Relaxed structures from a DFT study of these cases:
- N on O's site with added F near the interface of amorphous Al2O3 on amorphous InGaZnO4
- N on O's site near the interface of amorphous Al2O3 on amorphous InGaZnO4

They can include metastable forms and reference structures, such as a clean host or a free molecule. Learned potentials proposed many of the starting structures, and made any amorphous part.

A periodic cell (Al52FGa20In20NO157Zn20, charge +1, net moment 1 μB), relaxed in r2SCAN:
271
Lattice="11 0 0 0 11 0 0 0 25.6374" pbc="T T T"
O 7.579 9.516 0.225
Ga 8.311 3.762 0.28
O 0.308 9.954 0.266
In 2.59 3.976 0.48
Zn 6.981 0.306 0.68
Zn 3.572 0.579 0.677
O 5.702 7.227 0.654
Ga 5.718 5.326 0.994
O 8.993 5.361 0.996
In 9.424 9.135 1.038
In 3.568 7.52 1.079
O 5.907 3.279 1.154
In 10.965 6.179 1.154
O 1.401 7.748 1.155
O 3.876 5.374 1.373
O 3.132 2.258 1.629
O 9.087 2.692 1.602
Zn 10.997 2.939 1.637
O 3.348 9.863 1.589
O 0.438 1.018 1.756
Zn 1.475 9.656 1.89
O 0.918 4.525 2.205
O 5.904 0.425 2.347
O 8.812 10.665 2.437
O 9.658 7.586 2.517
Ga 5.837 2.233 2.598
O 6.399 5.588 2.785
Zn 8.457 5.861 2.816
Ga 10.393 0.323 3.081
O 4.171 7.708 3.084
Ga 2.88 2.086 3.418
Zn 8.927 2.901 3.503
In 4.224 9.912 3.496
O 0.405 9.759 3.559
Zn 4.814 4.786 3.752
O 1.004 6.752 3.836
O 7.168 2.271 3.923
O 4.612 2.784 3.909
Ga 1.253 4.895 4.019
Ga 10.687 8.029 4.015
O 2.91 0.424 4.119
O 9.372 4.645 4.123
In 6.027 7.372 4.061
In 7.35 10.974 4.072
O 6.054 9.398 4.209
O 1.643 3.02 4.353
Zn 2.824 7.195 4.385
O 10.094 1.465 4.502
O 3.134 5.243 4.607
O 7.881 6.995 4.889
Zn 1.637 10.375 5.118
O 2.93 8.956 5.172
O 6.077 4.528 5.423
O 8.684 10.006 5.398
Ga 5.911 2.553 5.481
Zn 0.25 2.751 5.709
In 8.168 5.078 5.724
O 6.367 0.785 5.83
O 10.516 8.032 5.834
O 0.757 4.78 5.948
O 5.005 7.196 5.929
In 9.761 0.376 6.443
In 2.768 4.047 6.394
In 8.535 8.211 6.56
O 4.45 2.623 6.749
F 7.651 3.211 6.709
Zn 0.164 6.42 6.691
O 0.688 10.594 6.755
Zn 5.315 5.639 6.861
In 3.774 8.416 7.007
O 10.016 2.337 7.182
O 1.727 2.385 7.191
O 9.166 6.102 7.294
Zn 3.193 1.171 7.522
O 4.134 10.447 7.54
O 1.707 7.567 7.561
In 6.303 10.819 7.658
O 6.953 8.749 7.798
O 3.877 4.922 7.899
Ga 0.734 9.154 7.883
O 8.419 0.218 8.111
Ga 5.104 3.433 8.381
O 6.225 1.894 8.623
In 8.275 2.313 8.553
O 10.041 8.866 8.626
N 6.465 4.987 8.667
In 0.344 2.809 8.8
Zn 8.493 5.383 8.991
O 4.268 8.222 9.106
O 1.883 9.512 9.377
O 3.296 0.97 9.537
O 5.84 5.809 9.548
Zn 2.18 7.41 9.512
Ga 3.86 10.092 9.504
O 9.418 3.742 9.557
O 10.912 0.964 9.682
In 6.358 8.171 9.719
O 5.761 10.348 9.876
O 1.767 3.68 9.961
In 9.31 10.741 9.979
Ga 9.957 7.732 10.139
O 4.646 3.321 10.182
O 8.225 6.982 10.205
Zn 1.528 0.174 10.297
O 0.4 6.656 10.273
Zn 6.083 1.295 10.498
O 8.094 1.371 10.61
O 3.121 6.415 10.845
Ga 3.027 2.544 10.857
Ga 4.413 5.023 10.86
O 9.765 9.216 11.291
In 1.274 5.111 11.513
O 2.091 1.256 11.765
In 9.161 2.745 11.769
O 3.436 9.415 11.76
Zn 7.493 6.215 12.005
Ga 4.221 7.524 11.989
O 5.919 8.452 11.959
O 3.194 4.079 12.141
O 5.215 1.239 12.204
O 5.392 5.937 12.168
O 10.876 3.715 12.256
O 8.047 4.448 12.356
Zn 5.106 10.331 12.36
O 10.11 1.047 12.831
Ga 0.921 1.23 13.122
Ga 9.822 8.846 13.098
O 8.301 7.681 13.207
O 0.6 8.231 13.316
Ga 2.332 9.168 13.32
O 3.264 7.444 13.522
Zn 4.232 4.728 13.623
O 0.939 5.494 13.62
Ga 5.941 1.994 13.682
O 7.799 2.16 13.784
Ga 6.715 8.41 13.781
O 5.86 3.784 14.029
Al 0.083 4.007 14.044
O 6.292 10.181 14.049
O 1.496 10.709 13.979
Al 7.734 4.038 14.053
O 1.069 2.57 14.307
Al 0.767 6.941 14.534
O 9.502 9.867 14.568
In 9.3 1 14.812
O 9.454 3.898 14.811
O 7.446 5.571 15.013
O 3.196 9.29 15.11
O 5.773 7.621 15.24
O 4.134 5.728 15.337
Al 3.672 7.555 15.348
O 5.319 1.427 15.374
O 10.26 7.175 15.431
Al 1.991 10.427 15.714
Al 6.192 10.914 15.668
O 3.103 3.445 15.794
O 1.996 6.825 15.753
Al 5.838 5.73 15.856
Al 8.718 6.433 15.944
Al 9.902 8.899 16.001
Al 1.42 2.542 16.072
O 0.677 4.287 16.092
Al 2.437 5.085 16.096
O 7.836 0.283 16.228
O 2.259 1.023 16.309
O 10.541 1.895 16.402
Al 4.617 2.77 16.404
O 8.277 8.168 16.359
O 0.49 9.629 16.393
Al 9.831 3.589 16.647
O 5.757 4.117 16.769
O 5.575 9.735 16.802
Al 6.598 8.223 16.95
O 8.085 2.812 17.202
O 8.939 5.159 17.169
O 3.969 7.674 17.292
O 6.632 6.402 17.395
Al 7.299 4.332 17.615
O 2.743 10.168 17.677
Al 7.913 1.16 17.77
Al 4.216 9.318 17.844
O 4.302 1.956 17.923
O 2.538 5.229 17.86
Al 2.643 1.074 18.148
O 1.545 2.604 18.053
Al 0.989 9.585 18.119
Al 2.757 6.891 18.351
O 10.318 3.521 18.487
O 6.496 0.553 18.64
Al 1.169 4.327 18.645
O 1.397 7.954 18.593
O 10.22 9.104 18.62
O 9.346 0.829 18.745
Al 10.903 1.814 18.672
O 6.815 8.528 18.72
O 0.896 0.233 18.83
O 0.129 5.759 18.892
Al 9.474 5.052 19.23
Al 7.233 6.802 19.153
O 7.497 4.737 19.327
Al 10.709 7.447 19.308
O 8.964 6.833 19.362
Al 5.128 1.529 19.468
O 4.581 9.354 19.624
Al 9.492 10.326 19.673
Al 6.406 9.988 19.794
O 3.352 0.897 19.884
O 3.491 6.757 19.955
O 1.901 4.268 20.345
O 5.978 6.405 20.348
O 6.001 2.816 20.448
O 0.47 1.947 20.454
O 8.006 10.227 20.529
Al 0.998 0.227 20.726
Al 4.873 7.779 20.749
Al 6.175 4.636 20.774
O 2.079 9.777 20.846
O 5.58 0.366 20.877
O 9.808 4.711 20.957
O 0.124 7.488 21.033
Al 3.776 10.48 20.952
Al 2.975 5.496 21.066
O 10.461 10.413 21.098
Al 1.328 3.027 21.485
O 6.231 8.794 21.459
O 4.407 4.597 21.633
Al 6.613 1.671 21.81
Al 0.089 5.795 21.838
Al 1.683 8.197 21.782
O 3.639 8.286 22.007
Al 7.612 9.639 22.147
O 8.28 2.354 22.236
O 1.863 6.309 22.169
O 7.212 4.878 22.283
Al 8.884 4.2 22.385
O 1.026 0.505 22.537
O 2.725 2.482 22.498
O 0.493 4.015 22.652
O 3.886 10.956 22.763
Al 4.17 3.398 22.913
Al 10.633 10.274 22.88
O 7.007 0.127 23.016
O 9.086 9.105 22.997
O 5.63 2.416 23.122
O 9.813 5.956 23.112
Al 2.495 0.885 23.31
O 0.797 8.899 23.287
O 5.044 6.473 23.602
Al 4.159 7.941 23.637
Al 6.604 5.8 23.674
Al 5.366 10.861 23.747
Al 9.302 7.488 23.766
Al 8.725 1.734 23.855
O 10.025 0.556 24.198
O 9.34 3.551 24.183
O 7.596 7.203 24.188
Al 0.116 3.978 24.335
O 5.37 9.156 24.251
O 4.091 3.523 24.682
O 2.842 8.061 24.776
O 2.168 0.582 24.972
Al 5.735 2.667 25.007
Al 1.064 8.439 25.025
O 6.715 4.64 25.052
O 5.216 0.847 25.231
O 7.527 1.986 25.164
O 1.027 5.187 25.221
O 10.292 7.708 25.23
Al 6.569 8.258 25.197
O 0.603 2.622 25.358
Al 0.468 0.784 25.517

A periodic cell (Al52FGa20In20NO157Zn20), relaxed in r2SCAN:
271
Lattice="11 0 0 0 11 0 0 0 25.6374" pbc="T T T"
O 7.564 9.53 0.215
O 0.292 9.967 0.233
Ga 8.293 3.762 0.293
In 2.555 3.992 0.466
O 5.699 7.231 0.645
Zn 6.978 0.32 0.716
Zn 3.557 0.623 0.683
Ga 5.684 5.327 1.002
O 8.953 5.373 0.992
In 9.412 9.152 1.026
In 10.937 6.193 1.13
In 3.548 7.535 1.054
O 1.382 7.769 1.135
O 5.881 3.284 1.166
O 3.839 5.407 1.298
O 3.136 2.295 1.647
O 9.085 2.706 1.617
O 3.325 9.892 1.56
O 0.404 1.017 1.737
Zn 10.998 2.95 1.668
Zn 1.455 9.685 1.869
O 0.906 4.569 2.16
O 5.861 0.443 2.364
O 8.761 10.68 2.417
O 9.657 7.593 2.485
Ga 5.772 2.256 2.625
O 6.362 5.588 2.785
Zn 8.437 5.867 2.825
O 4.168 7.735 3.04
Ga 10.349 0.334 3.064
Ga 2.835 2.126 3.436
Zn 8.908 2.904 3.525
O 0.377 9.776 3.531
In 4.197 9.948 3.461
O 1.022 6.757 3.816
O 7.134 2.291 3.923
Zn 4.848 4.803 3.865
O 4.572 2.789 3.971
Ga 1.224 4.892 4.003
In 6.02 7.412 4.013
Ga 10.702 8.026 3.973
In 7.306 0.02 4.098
O 2.872 0.452 4.106
O 9.355 4.655 4.124
O 1.453 2.996 4.205
O 6 9.439 4.268
Zn 2.859 7.164 4.366
O 10.038 1.441 4.501
O 3.097 5.189 4.588
O 7.87 7.003 4.825
O 2.913 8.977 5.078
Zn 1.616 10.389 5.112
O 8.623 10.03 5.402
Ga 5.905 2.621 5.526
O 6.082 4.553 5.454
Zn 0.291 2.762 5.727
In 8.149 5.1 5.729
O 4.919 7.125 5.81
O 10.479 8.037 5.772
O 6.308 0.847 5.858
O 0.751 4.809 5.944
In 9.808 0.332 6.423
In 2.775 4.25 6.529
In 8.524 8.203 6.508
F 7.693 3.206 6.721
Zn 0.152 6.468 6.679
O 0.712 10.557 6.771
O 4.505 2.863 6.903
In 3.853 8.522 6.861
Zn 5.435 5.798 7.026
O 10.084 2.294 7.184
O 1.791 2.481 7.165
O 9.16 6.125 7.279
O 1.736 7.603 7.481
O 4.154 10.54 7.478
Zn 3.282 1.315 7.572
In 6.347 10.805 7.648
O 6.93 8.715 7.734
O 3.684 5.391 7.936
Ga 0.852 9.165 7.996
O 8.469 0.172 8.093
In 8.359 2.262 8.543
Ga 5.367 3.468 8.472
N 6.473 5.086 8.556
O 6.314 1.857 8.659
O 10.129 8.881 8.669
In 0.383 2.85 8.808
O 4.278 8.233 8.941
Zn 8.451 5.367 8.981
Zn 2.721 6.79 8.993
O 1.969 9.679 9.379
Ga 3.85 10.102 9.406
O 9.437 3.725 9.543
O 3.384 1.048 9.552
O 5.89 5.877 9.697
In 6.343 8.09 9.665
O 10.929 1.038 9.75
O 5.75 10.298 9.812
O 1.849 3.713 9.918
In 9.409 10.68 9.947
Ga 10.038 7.676 10.138
O 4.72 3.384 10.185
O 0.384 6.503 10.174
O 8.272 6.993 10.191
Zn 1.585 0.276 10.326
Zn 6.159 1.175 10.508
O 8.154 1.283 10.611
Ga 3.101 2.594 10.844
O 3.203 6.422 10.816
Ga 4.561 5.07 10.91
O 9.838 9.176 11.298
In 1.344 5.159 11.47
In 9.195 2.723 11.703
O 2.163 1.328 11.804
O 3.422 9.418 11.831
Zn 7.505 6.189 11.944
O 5.901 8.468 11.931
Ga 4.196 7.555 12.003
O 10.931 3.695 12.138
O 3.239 4.108 12.137
O 5.267 1.228 12.199
O 8.093 4.426 12.348
O 5.415 5.978 12.305
Zn 5.068 10.331 12.393
O 10.159 1.101 12.862
Ga 0.975 1.273 13.147
Ga 9.814 8.81 13.095
O 8.294 7.656 13.199
Ga 2.303 9.155 13.339
O 0.596 8.214 13.355
O 3.233 7.407 13.537
Zn 4.26 4.754 13.631
O 0.914 5.472 13.622
Ga 5.969 1.99 13.686
Ga 6.693 8.376 13.741
O 7.824 2.158 13.816
Al 0.04 3.983 13.882
O 5.881 3.776 14.025
Al 7.76 4.031 14.045
O 6.291 10.155 14.049
O 1.494 10.726 13.992
O 1.069 2.641 14.334
Al 0.771 6.91 14.553
O 9.504 9.851 14.556
In 9.32 0.981 14.813
O 9.509 3.936 14.803
O 7.458 5.549 15.022
O 3.171 9.269 15.123
O 5.773 7.607 15.233
O 5.329 1.413 15.371
O 4.141 5.714 15.365
O 10.265 7.158 15.448
Al 3.667 7.537 15.352
Al 1.981 10.424 15.723
Al 6.204 10.897 15.658
O 3.107 3.429 15.821
O 1.996 6.791 15.774
Al 5.849 5.713 15.856
Al 8.723 6.417 15.952
Al 9.898 8.887 15.991
Al 1.413 2.545 16.104
Al 2.474 5.071 16.143
O 7.846 0.255 16.229
O 2.252 1.02 16.314
O 10.546 1.89 16.384
Al 4.623 2.747 16.41
O 0.721 4.279 16.36
O 8.279 8.153 16.362
O 0.478 9.627 16.402
Al 9.861 3.585 16.654
O 5.762 4.096 16.772
O 5.574 9.729 16.797
Al 6.594 8.213 16.938
O 8.09 2.788 17.185
O 8.935 5.138 17.176
O 3.973 7.677 17.295
O 6.628 6.396 17.391
Al 7.305 4.3 17.612
O 2.736 10.162 17.683
Al 7.92 1.142 17.765
Al 4.217 9.32 17.842
O 4.303 1.929 17.927
O 2.609 5.229 17.901
O 1.544 2.559 18.101
Al 0.98 9.574 18.127
Al 2.639 1.056 18.162
Al 2.77 6.897 18.363
O 10.289 3.49 18.513
Al 1.143 4.332 18.525
O 6.501 0.542 18.641
O 1.396 7.943 18.593
O 10.213 9.088 18.627
O 9.347 0.813 18.749
Al 10.903 1.804 18.719
O 6.814 8.521 18.713
O 0.106 5.755 18.849
O 0.884 0.21 18.854
Al 7.224 6.792 19.143
Al 9.467 5.036 19.228
O 7.486 4.716 19.323
Al 10.699 7.429 19.297
O 8.951 6.817 19.366
Al 5.125 1.508 19.473
O 4.583 9.348 19.622
Al 9.491 10.311 19.678
Al 6.406 9.977 19.79
O 3.354 0.874 19.894
O 3.488 6.774 19.972
O 1.855 4.286 20.312
O 5.971 6.395 20.338
O 5.989 2.804 20.447
O 0.45 1.922 20.49
O 8.002 10.219 20.531
Al 0.989 0.207 20.745
Al 6.162 4.627 20.765
Al 4.874 7.772 20.754
O 2.068 9.76 20.844
O 5.583 0.351 20.882
O 9.798 4.706 20.956
Al 2.955 5.483 21.04
O 0.12 7.467 21.02
Al 3.77 10.452 20.967
O 10.45 10.397 21.108
Al 1.317 3.046 21.457
O 6.234 8.781 21.459
O 4.388 4.585 21.614
Al 6.601 1.667 21.812
Al 0.088 5.783 21.833
Al 1.674 8.184 21.776
O 3.644 8.32 22.001
O 8.264 2.356 22.234
O 1.868 6.309 22.164
Al 7.601 9.642 22.15
O 7.194 4.877 22.279
Al 8.867 4.204 22.381
O 2.706 2.48 22.474
O 1.024 0.468 22.556
O 0.49 4.019 22.645
O 3.882 10.966 22.772
Al 4.153 3.392 22.902
Al 10.62 10.265 22.89
O 7.001 0.131 23.022
O 9.069 9.105 23.003
O 5.616 2.415 23.121
O 9.803 5.954 23.103
Al 2.487 0.894 23.31
O 0.774 8.875 23.275
O 5.03 6.48 23.575
Al 4.154 7.954 23.628
Al 6.583 5.796 23.674
Al 9.288 7.483 23.758
Al 5.361 10.873 23.762
Al 8.705 1.742 23.855
O 10.008 0.569 24.191
O 9.321 3.558 24.177
O 7.582 7.197 24.182
O 5.367 9.161 24.247
Al 0.095 3.991 24.326
O 4.062 3.511 24.671
O 2.831 8.08 24.755
O 2.158 0.619 24.976
Al 5.719 2.683 25.012
O 6.679 4.628 25.046
Al 1.049 8.441 25.014
O 5.212 0.858 25.242
O 7.516 1.997 25.175
O 1.001 5.215 25.187
O 10.27 7.716 25.221
Al 6.565 8.261 25.192
O 0.585 2.645 25.36
Al 0.45 0.804 25.506

A periodic cell (Al52FGa20In20NO157Zn20, charge -1, net moment 1 μB), relaxed in r2SCAN:
271
Lattice="11 0 0 0 11 0 0 0 25.6374" pbc="T T T"
O 7.572 9.467 0.193
O 0.289 9.901 0.233
Ga 8.282 3.727 0.309
In 2.549 3.909 0.479
O 5.682 7.158 0.639
Zn 6.937 0.241 0.65
Zn 3.571 0.497 0.689
Ga 5.669 5.263 1.042
In 9.406 9.078 1.038
O 5.835 3.204 1.14
O 8.948 5.319 1.054
In 3.551 7.476 1.091
O 1.367 7.697 1.138
In 10.933 6.119 1.172
O 3.819 5.345 1.282
O 3.068 2.172 1.62
O 9.069 2.654 1.611
O 3.34 9.769 1.595
O 0.396 0.956 1.734
Zn 10.971 2.881 1.657
Zn 1.464 9.621 1.858
O 0.918 4.462 2.18
O 5.771 0.284 2.26
O 8.796 10.592 2.425
Ga 5.745 2.096 2.545
O 9.622 7.525 2.509
O 6.367 5.49 2.819
Zn 8.421 5.793 2.917
Ga 10.361 0.283 3.084
O 4.188 7.608 3.098
Ga 2.823 1.999 3.422
Zn 8.836 2.826 3.535
O 0.379 9.701 3.502
In 4.271 9.838 3.507
O 0.991 6.678 3.739
O 7.122 2.04 3.785
O 4.556 2.657 3.863
Zn 4.917 4.62 3.925
Ga 1.289 4.832 4.004
Ga 10.687 7.96 3.964
In 7.312 10.853 4.041
O 2.859 0.316 4.098
O 6.132 9.183 4.057
O 9.352 4.542 4.193
In 5.963 7.177 4.247
O 1.569 2.962 4.314
Zn 2.795 7.106 4.313
O 10.094 1.447 4.477
O 3.164 5.165 4.57
O 7.89 6.842 4.96
O 2.948 8.838 5.141
Zn 1.584 10.203 5.064
Ga 5.847 2.351 5.469
O 6.102 4.246 5.457
O 8.636 10.078 5.49
O 5.936 0.482 5.586
Zn 0.275 2.867 5.759
O 10.567 8.096 5.761
In 8.229 4.917 5.872
O 0.884 4.892 5.961
O 5.006 6.849 6.142
F 7.695 2.227 6.249
In 9.706 0.554 6.439
In 2.895 4.126 6.443
In 8.57 8.203 6.529
O 4.268 2.428 6.631
Zn 0.242 6.529 6.746
O 0.73 10.73 6.711
In 3.82 8.301 6.973
Zn 2.902 0.994 7.101
O 1.687 2.53 7.22
O 10.01 2.544 7.185
Zn 5.71 5.495 7.388
O 9.373 6.349 7.434
O 4.059 10.405 7.352
In 6.343 10.857 7.527
O 1.694 7.711 7.625
N 7.425 4.518 7.748
O 6.971 8.823 7.741
Ga 0.786 9.337 7.922
O 8.406 0.397 8.111
O 4.072 4.596 8.118
In 8.127 2.583 8.419
O 6.108 1.839 8.611
Ga 4.487 2.754 8.573
O 10.112 9.09 8.693
In 0.324 3.02 8.836
Zn 8.542 5.548 9.042
O 4.16 8.347 9.073
O 3.386 1.202 9.212
O 5.954 6.202 9.319
Ga 3.875 10.25 9.25
O 1.934 9.793 9.371
O 9.454 3.85 9.626
Zn 2.24 7.653 9.607
O 10.957 1.166 9.731
In 6.307 8.222 9.654
O 5.716 10.379 9.794
In 9.364 10.908 9.937
O 1.775 3.897 10.004
Zn 1.673 0.522 10.186
Ga 10.001 7.919 10.18
Ga 4.694 5.312 10.295
O 8.338 7.09 10.258
O 4.621 3.439 10.398
O 0.508 6.946 10.418
Zn 6.158 1.234 10.519
O 8.094 1.491 10.561
O 3.204 6.424 10.767
Ga 2.96 2.983 11.181
O 9.762 9.394 11.338
In 9.214 2.852 11.643
In 1.289 5.34 11.586
O 2.233 1.411 11.766
O 3.392 9.378 11.831
O 5.444 5.94 12.016
Zn 7.52 6.263 11.952
Ga 4.243 7.515 11.975
O 5.902 8.504 11.975
O 5.27 1.222 12.217
O 10.974 3.717 12.161
O 8.153 4.524 12.394
Zn 5.023 10.337 12.383
O 2.884 4.222 12.52
O 10.15 1.153 12.824
Ga 0.974 1.308 13.088
Ga 9.803 8.926 13.118
O 8.314 7.73 13.231
Ga 2.296 9.131 13.324
Zn 4.384 4.901 13.416
O 0.564 8.269 13.428
O 3.27 7.364 13.507
Ga 5.951 2.037 13.681
O 0.662 5.582 13.677
O 7.798 2.192 13.819
Ga 6.706 8.437 13.765
Al 0.017 3.99 13.909
O 1.527 10.764 13.928
O 5.89 3.842 14.008
Al 7.775 4.057 14.052
O 6.274 10.194 14.067
O 1.02 2.619 14.356
O 9.5 9.921 14.611
Al 0.679 6.975 14.657
In 9.317 1.053 14.797
O 9.493 3.872 14.84
O 7.478 5.574 15.036
O 3.13 9.244 15.104
O 5.75 7.612 15.219
O 4.146 5.703 15.341
Al 3.67 7.518 15.321
O 5.324 1.447 15.368
O 10.232 7.228 15.613
Al 1.96 10.444 15.662
Al 6.199 10.931 15.667
Al 5.843 5.684 15.825
O 2.001 6.783 15.763
O 3.083 3.41 15.855
Al 8.669 6.476 16.035
Al 1.409 2.54 16.114
Al 2.498 5.064 16.116
Al 9.846 8.965 16.08
O 7.84 0.289 16.232
O 2.252 1.01 16.311
O 10.543 1.878 16.441
Al 4.607 2.753 16.412
O 0.713 4.273 16.38
O 8.204 8.224 16.364
O 0.485 9.663 16.381
Al 9.853 3.581 16.673
O 5.756 4.092 16.771
O 5.545 9.755 16.793
Al 6.523 8.214 16.928
O 8.082 2.793 17.22
O 8.926 5.137 17.196
O 3.983 7.68 17.294
O 6.641 6.388 17.369
Al 7.292 4.304 17.617
O 2.74 10.169 17.7
Al 7.911 1.144 17.776
O 4.308 1.922 17.927
O 2.608 5.229 17.886
Al 4.208 9.323 17.85
O 1.544 2.544 18.107
Al 0.996 9.58 18.092
Al 2.643 1.051 18.155
Al 2.763 6.896 18.343
O 10.289 3.486 18.523
Al 1.133 4.327 18.494
O 10.185 9.082 18.547
O 6.496 0.527 18.648
O 1.386 7.947 18.568
Al 10.894 1.79 18.695
O 6.755 8.5 18.71
O 9.332 0.803 18.762
O 0.1 5.753 18.835
O 0.865 0.189 18.856
Al 7.204 6.781 19.141
Al 9.46 5.037 19.214
O 7.466 4.728 19.326
O 8.938 6.826 19.347
Al 10.695 7.426 19.266
Al 5.126 1.502 19.471
O 4.561 9.342 19.636
Al 9.486 10.287 19.657
Al 6.39 9.962 19.792
O 3.349 0.878 19.89
O 3.464 6.764 19.963
O 1.833 4.268 20.299
O 5.951 6.383 20.344
O 5.998 2.791 20.443
O 0.431 1.893 20.486
O 7.999 10.167 20.514
Al 0.971 0.181 20.74
Al 6.153 4.614 20.77
Al 4.851 7.757 20.759
O 2.069 9.744 20.846
O 5.577 0.343 20.879
O 9.78 4.699 20.941
Al 2.936 5.462 21.022
O 0.12 7.455 20.992
Al 3.757 10.46 20.95
O 10.444 10.344 21.094
Al 1.298 3.024 21.443
O 6.21 8.768 21.463
O 4.366 4.555 21.595
Al 6.6 1.649 21.813
Al 0.07 5.767 21.813
Al 1.672 8.158 21.773
O 3.621 8.257 22.019
Al 7.596 9.606 22.141
O 8.268 2.325 22.239
O 1.843 6.271 22.155
O 7.189 4.845 22.283
Al 8.871 4.185 22.382
O 2.684 2.447 22.468
O 1.006 0.43 22.553
O 0.454 3.98 22.637
O 3.866 10.932 22.752
Al 4.134 3.365 22.891
Al 10.611 10.218 22.885
O 6.983 0.088 23.007
O 9.06 9.061 22.996
O 5.611 2.406 23.104
O 9.786 5.929 23.084
Al 2.472 0.857 23.31
O 0.765 8.828 23.276
O 5.019 6.414 23.568
Al 4.136 7.881 23.643
Al 6.575 5.743 23.693
Al 5.344 10.802 23.733
Al 9.272 7.444 23.766
Al 8.711 1.713 23.863
O 9.998 0.517 24.188
O 9.313 3.528 24.188
O 7.57 7.149 24.187
O 5.349 9.1 24.25
Al 0.093 3.93 24.327
O 4.041 3.462 24.657
O 2.819 8.011 24.772
O 2.16 0.538 24.972
Al 5.701 2.633 24.994
Al 1.039 8.371 25.019
O 6.683 4.583 25.067
O 5.186 0.804 25.194
O 7.5 1.941 25.161
O 0.981 5.146 25.21
O 10.258 7.653 25.227
Al 6.549 8.203 25.205
O 0.58 2.572 25.343
Al 0.453 0.735 25.509
